Relaxed structures: P21/m HfSe3(001) on I-42d CuGaS2(110)

2 cells of HfSe3(001) on 1 of CuGaS2(110), with [1-10] along [1-11]; the film is strained by +0.8% and −2.7% in the plane and +0.9% along its normal. The learned potential PET-MAD placed the film on the substrate, for up to three pairs of terminations. DFT then relaxed up to 6 Å on each side of the interface, with the rest of the substrate held and the rest of the film rigid, and the same atoms of each slab alone.

The interface (12 Cu, 12 Ga, 12 Hf, 24 S and 36 Se atoms), relaxed in r2SCAN+rVV10:
96
Lattice="6.4373 0 0 -2.0646 6.0972 0 0 0 64" pbc="T T F"
S 3.248 2.337 7.625
S -1.048 5.406 7.949
Ga 2.928 0.373 8.47
Cu 5.068 3.237 8.478
Cu 2.353 2.87 9.646
S 2.195 5.25 9.824
Ga 4.312 6.092 9.822
S 0.088 2.283 9.857
S 3.263 2.287 11.691
Ga -1.013 3.061 11.701
S -1.018 5.346 11.708
Cu 1.143 6.093 11.686
Cu 0 0 13.577
S 0.029 2.285 13.579
Ga 2.186 3.049 13.577
S 2.218 5.337 13.575
Ga 3.219 0 15.453
S 3.25 2.288 15.454
Cu -1.032 3.049 15.453
S -1.003 5.334 15.451
Ga 0 0 17.328
S 0.031 2.288 17.327
Cu 2.186 3.049 17.328
S 2.216 5.334 17.33
Cu 3.219 0 19.204
S 3.248 2.285 19.203
Ga -1.032 3.049 19.204
S -1.001 5.337 19.206
Cu 0 0 21.08
S 0.029 2.285 21.082
Ga 2.186 3.049 21.08
S 2.218 5.337 21.078
Ga 3.219 0 22.956
S 3.25 2.288 22.958
Cu -1.032 3.049 22.956
S -1.003 5.334 22.954
Ga 0.005 0.002 24.837
S 0.031 2.284 24.812
S 2.22 5.319 24.821
Cu 2.199 3.026 24.861
S 3.253 2.263 26.742
Ga 5.411 3.027 26.711
S -0.964 5.325 26.692
Cu 1.2 6.055 26.724
Cu 6.3 0.082 28.349
Ga 2.081 3.245 28.454
S 0.015 2.32 28.57
S 2.176 5.426 28.621
Se 2.53 2.797 31.088
Se -1.708 5.851 31.113
Se 4.57 1.351 31.334
Se 0.318 4.404 31.325
Hf 2.435 0.553 32.779
Hf 4.635 3.628 32.774
Se 0.319 2.09 33.825
Se 2.504 5.134 33.826
Se 3.527 2.095 34.756
Se -0.72 5.137 34.767
Hf 5.658 0.562 35.788
Hf 1.407 3.611 35.788
Se 1.228 1.337 37.401
Se -0.58 2.835 37.414
Se 3.414 4.386 37.401
Se 1.606 5.884 37.414
Se 5.415 0.635 40.684
Se 3.616 2.141 40.679
Se 1.164 3.684 40.684
Se -0.635 5.19 40.679
Hf -0.829 2.91 42.306
Hf 1.357 5.959 42.306
Se 1.293 1.387 43.317
Se 3.479 4.436 43.317
Se 4.508 1.391 44.27
Se 0.257 4.439 44.27
Hf 2.381 2.913 45.284
Hf -1.87 5.961 45.284
Se 2.201 0.639 46.897
Se 0.393 2.137 46.911
Se 4.387 3.688 46.897
Se 2.579 5.186 46.911
Se 4.589 1.443 50.175
Se 2.137 2.986 50.18
Se 0.338 4.492 50.175
Se 4.324 6.035 50.18
Hf 0.144 2.212 51.802
Hf 2.33 5.261 51.802
Se 2.269 0.69 52.821
Se 4.455 3.739 52.821
Se 5.488 0.689 53.764
Se 1.237 3.737 53.764
Hf 3.365 2.212 54.798
Hf -0.887 5.26 54.798
Se 3.243 0.003 56.389
Se 1.314 1.371 56.399
Se -1.008 3.051 56.389
Se 3.501 4.42 56.399

The strained slab of P21/m HfSe3(001) alone (12 Hf and 36 Se atoms), relaxed in r2SCAN+rVV10:
48
Lattice="6.4373 0 0 -2.0646 6.0972 0 0 0 38.4" pbc="T T F"
Se 4.458 1.401 6.599
Se 2.548 2.778 6.605
Se 0.207 4.45 6.599
Se -1.703 5.826 6.605
Hf 2.412 0.563 8.21
Hf 4.598 3.612 8.21
Se 0.286 2.088 9.227
Se 2.472 5.137 9.227
Se 3.504 2.088 10.177
Se -0.747 5.137 10.177
Hf 5.628 0.562 11.192
Hf 1.377 3.611 11.192
Se 1.198 1.338 12.805
Se -0.61 2.836 12.819
Se 3.384 4.386 12.805
Se 1.576 5.884 12.819
Se 5.385 0.636 16.088
Se 3.586 2.142 16.084
Se 1.134 3.684 16.088
Se -0.665 5.19 16.084
Hf -0.859 2.91 17.71
Hf 1.327 5.959 17.71
Se 1.263 1.387 18.721
Se 3.449 4.436 18.721
Se 4.478 1.391 19.674
Se 0.227 4.44 19.674
Hf 2.351 2.913 20.688
Hf -1.9 5.962 20.688
Se 2.171 0.64 22.301
Se 0.363 2.138 22.315
Se 4.357 3.688 22.301
Se 2.549 5.186 22.315
Se 4.559 1.444 25.58
Se 2.107 2.986 25.584
Se 0.308 4.492 25.58
Se 4.294 6.035 25.584
Hf 0.114 2.213 27.206
Hf 2.3 5.261 27.206
Se 2.239 0.691 28.225
Se 4.425 3.739 28.225
Se 5.458 0.689 29.168
Se 1.207 3.738 29.168
Hf 3.335 2.212 30.202
Hf -0.916 5.261 30.202
Se 3.213 0.003 31.793
Se 1.284 1.372 31.803
Se 5.399 3.052 31.793
Se 3.471 4.421 31.803
